Relaxed crystal structures

LiSrH3 (P63/mmc), relaxed in r2SCAN:
{"group": "P6_3/mmc", "cell": {"a": 5.37, "c": 13.171}, "sites": [["Sr", "2b", 0, 0, 0.25], ["Sr", "4f", "1/3", "2/3", 0.0882], ["Li", "2a", 0, 0, 0], ["Li", "4f", "1/3", "2/3", 0.8407], ["H", "6h", 0.497, -0.006, 0.25], ["H", "12k", 0.8339, 0.6678, 0.0831]]}

LiSrH3 (P-3m1), relaxed in r2SCAN:
{"group": "P-3m1", "cell": {"a": 5.366, "c": 17.568}, "sites": [["Sr", "2d", "1/3", "2/3", 0.0598], ["Sr", "2d", "2/3", "1/3", 0.1853], ["Sr", "2c", 0, 0, 0.314], ["Sr", "2d", "1/3", "2/3", 0.4376], ["Li", "1a", 0, 0, 0], ["Li", "2c", 0, 0, 0.1324], ["Li", "2d", "1/3", "2/3", 0.2506], ["Li", "2d", "2/3", "1/3", 0.3747], ["Li", "1b", 0, 0, 0.5], ["H", "6i", 0.8306, 0.1694, 0.0628], ["H", "6i", 0.1669, 0.8331, 0.1883], ["H", "6i", 0.4998, 0.5002, 0.3128], ["H", "6i", 0.8334, 0.1666, 0.4376]]}

LiCaH3 (Imma), relaxed in r2SCAN:
{"group": "Imma", "cell": {"a": 5.103, "b": 7.317, "c": 5.206}, "sites": [["Ca", "4e", 0, 0.25, 0.5047], ["Li", "4a", 0, 0, 0], ["H", "4e", 0, 0.25, 0.0648], ["H", "8g", 0.25, 0.9637, 0.25]]}
